Relaxed structures from a DFT study of SiC(CH3)(NCH3)2 adsorbed on Ru(10-11)

They can include metastable forms and reference structures, such as a clean host or a free molecule. Learned potentials proposed many of the starting structures, and made any amorphous part.

A slab (C4H9N2Ru56Si), relaxed in rev-vdW-DF2 with the first 28 atoms held:
72
Lattice="9.7555 0 0 -4.8777 9.4871 0 0 0 25" pbc="T T F"
Ru 3.493 0 6
Ru 8.371 1.355 6
Ru 3.493 2.711 6
Ru -1.385 4.066 6
Ru 3.493 5.421 6
Ru -1.385 6.777 6
Ru 3.493 8.132 6
Ru 0.866 0 6.343
Ru 5.743 1.355 6.343
Ru 0.866 2.711 6.343
Ru 5.744 4.066 6.343
Ru 0.866 5.421 6.343
Ru 5.744 6.777 6.343
Ru 0.866 8.132 6.343
Ru 7.241 0 8.058
Ru 2.363 1.355 8.058
Ru 7.241 2.711 8.058
Ru 2.363 4.066 8.058
Ru -2.515 5.421 8.058
Ru 2.363 6.777 8.058
Ru -2.515 8.132 8.058
Ru 4.614 0 8.401
Ru -0.264 1.355 8.401
Ru 4.614 2.711 8.401
Ru -0.264 4.066 8.401
Ru 4.614 5.421 8.401
Ru -0.264 6.777 8.401
Ru 4.614 8.132 8.401
Ru 6.1 1.368 10.129
Ru 6.078 4.076 10.143
Ru 1.238 5.416 10.14
Ru 6.084 6.792 10.106
Ru -3.665 9.485 10.12
Ru 1.217 2.711 10.152
Ru 1.235 8.146 10.153
Ru 8.352 0.008 10.464
Ru 3.497 1.321 10.534
Ru 8.343 2.723 10.476
Ru 3.461 4.062 10.505
Ru -1.402 5.444 10.486
Ru 3.469 6.774 10.475
Ru -1.377 8.145 10.519
Ru 0.137 1.349 12.125
Ru 0.137 4.033 12.125
Ru 4.98 5.431 12.141
Ru 0.132 6.717 12.149
Ru 5.012 8.131 12.126
Ru 4.995 2.742 12.154
Ru 0.207 9.476 12.279
Ru 7.266 1.437 12.404
Ru 2.346 2.711 12.432
Ru 7.194 4.079 12.398
Ru 2.439 8.171 12.44
Ru 2.316 0.075 12.5
Ru 2.36 5.464 12.511
Ru -2.586 6.716 12.478
Si -1.181 8.102 13.81
N 0.787 6.382 14.088
N 1.302 8.759 14.079
H 0.193 4.34 14.261
H 7.213 1.129 14.425
C 0.564 7.669 14.774
C 0.182 5.283 14.852
C 6.652 0.332 14.978
H -0.872 5.498 15.114
H 5.818 0.848 15.482
H 2.495 9.432 15.716
H 0.767 5.067 15.762
C 0.72 7.631 16.282
H 1.744 7.338 16.573
H 0.017 6.913 16.721
H 0.49 8.607 16.725

A slab (C4H9N2Ru56Si), relaxed in rev-vdW-DF2 with the first 28 atoms held:
72
Lattice="9.7555 0 0 -4.8777 9.4871 0 0 0 25" pbc="T T F"
Ru 3.493 0 6
Ru 8.371 1.355 6
Ru 3.493 2.711 6
Ru -1.385 4.066 6
Ru 3.493 5.421 6
Ru -1.385 6.777 6
Ru 3.493 8.132 6
Ru 0.866 0 6.343
Ru 5.743 1.355 6.343
Ru 0.866 2.711 6.343
Ru 5.744 4.066 6.343
Ru 0.866 5.421 6.343
Ru 5.744 6.777 6.343
Ru 0.866 8.132 6.343
Ru 7.241 0 8.058
Ru 2.363 1.355 8.058
Ru 7.241 2.711 8.058
Ru 2.363 4.066 8.058
Ru -2.515 5.421 8.058
Ru 2.363 6.777 8.058
Ru -2.515 8.132 8.058
Ru 4.614 0 8.401
Ru -0.264 1.355 8.401
Ru 4.614 2.711 8.401
Ru -0.264 4.066 8.401
Ru 4.614 5.421 8.401
Ru -0.264 6.777 8.401
Ru 4.614 8.132 8.401
Ru 6.109 4.085 10.104
Ru 6.112 6.77 10.103
Ru 6.091 1.369 10.153
Ru 1.213 2.731 10.164
Ru 1.235 5.427 10.193
Ru 1.212 8.125 10.164
Ru -3.668 9.486 10.152
Ru 3.462 1.366 10.486
Ru 8.341 2.721 10.492
Ru 3.477 4.051 10.456
Ru -1.376 5.427 10.508
Ru 3.475 6.8 10.46
Ru -1.414 8.134 10.495
Ru 3.459 9.484 10.486
Ru 5.014 0.019 12.13
Ru 0.138 1.346 12.127
Ru 5.03 2.736 12.141
Ru 5.073 5.426 12.118
Ru 5.033 8.115 12.14
Ru 0.107 4.063 12.244
Ru 0.11 6.793 12.242
Ru 2.332 0.026 12.411
Ru 7.211 1.343 12.412
Ru 2.373 2.682 12.431
Ru 2.372 8.173 12.432
Ru 7.186 4.05 12.536
Ru 2.54 5.42 12.473
Ru -2.566 6.806 12.53
N -1.127 4.194 14.047
N -1.132 6.665 14.046
Si 1.029 5.446 14.166
H -0.954 2.103 14.298
H -0.962 8.756 14.293
C -0.864 5.43 14.812
C -0.995 3.01 14.926
C -1.003 7.851 14.924
H -0.054 3.054 15.508
H -0.064 7.809 15.508
H 7.901 2.925 15.61
H -1.865 7.936 15.604
H -2.522 5.422 16.19
C -1.417 5.429 16.224
H -1.08 4.555 16.787
H -1.091 6.311 16.783

A slab (C4H9N2Ru56Si), relaxed in rev-vdW-DF2 with the first 28 atoms held:
72
Lattice="9.7555 0 0 -4.8777 9.4871 0 0 0 25" pbc="T T F"
Ru 3.493 0 6
Ru 8.371 1.355 6
Ru 3.493 2.711 6
Ru -1.385 4.066 6
Ru 3.493 5.421 6
Ru -1.385 6.777 6
Ru 3.493 8.132 6
Ru 0.866 0 6.343
Ru 5.743 1.355 6.343
Ru 0.866 2.711 6.343
Ru 5.744 4.066 6.343
Ru 0.866 5.421 6.343
Ru 5.744 6.777 6.343
Ru 0.866 8.132 6.343
Ru 7.241 0 8.058
Ru 2.363 1.355 8.058
Ru 7.241 2.711 8.058
Ru 2.363 4.066 8.058
Ru -2.515 5.421 8.058
Ru 2.363 6.777 8.058
Ru -2.515 8.132 8.058
Ru 4.614 0 8.401
Ru -0.264 1.355 8.401
Ru 4.614 2.711 8.401
Ru -0.264 4.066 8.401
Ru 4.614 5.421 8.401
Ru -0.264 6.777 8.401
Ru 4.614 8.132 8.401
Ru 6.084 1.376 10.114
Ru 6.085 4.056 10.115
Ru 1.231 5.437 10.123
Ru 6.089 6.775 10.135
Ru 1.213 8.144 10.134
Ru -3.647 9.483 10.119
Ru 1.246 2.716 10.193
Ru 8.37 0.034 10.503
Ru 3.474 1.353 10.475
Ru -1.368 2.715 10.529
Ru 3.471 4.074 10.477
Ru -1.389 5.399 10.502
Ru 3.47 6.787 10.477
Ru -1.405 8.13 10.478
Ru 5.013 0.015 12.127
Ru 4.978 2.713 12.149
Ru 5.016 5.418 12.127
Ru 0.12 6.826 12.127
Ru 4.997 8.095 12.122
Ru 0.188 1.309 12.226
Ru 0.185 4.126 12.223
Ru 2.4 5.509 12.405
Ru -2.542 6.768 12.4
Ru 2.334 8.151 12.4
Ru -2.48 9.41 12.404
Ru 7.185 1.293 12.486
Ru 7.183 4.136 12.483
Ru 2.372 2.719 12.647
Si -1.182 2.714 13.771
N 1.187 1.574 14.069
N 1.181 3.865 14.066
H 2.159 5.779 14.397
H -2.692 9.159 14.403
C 0.528 2.718 14.766
C 1.625 0.483 14.944
C 1.616 4.957 14.941
H 0.752 5.464 15.406
H -4.114 9.453 15.401
H 2.318 0.846 15.718
H 2.318 4.6 15.708
C 0.567 2.72 16.278
H 0.038 1.836 16.659
H 1.587 2.723 16.695
H 0.033 3.601 16.658
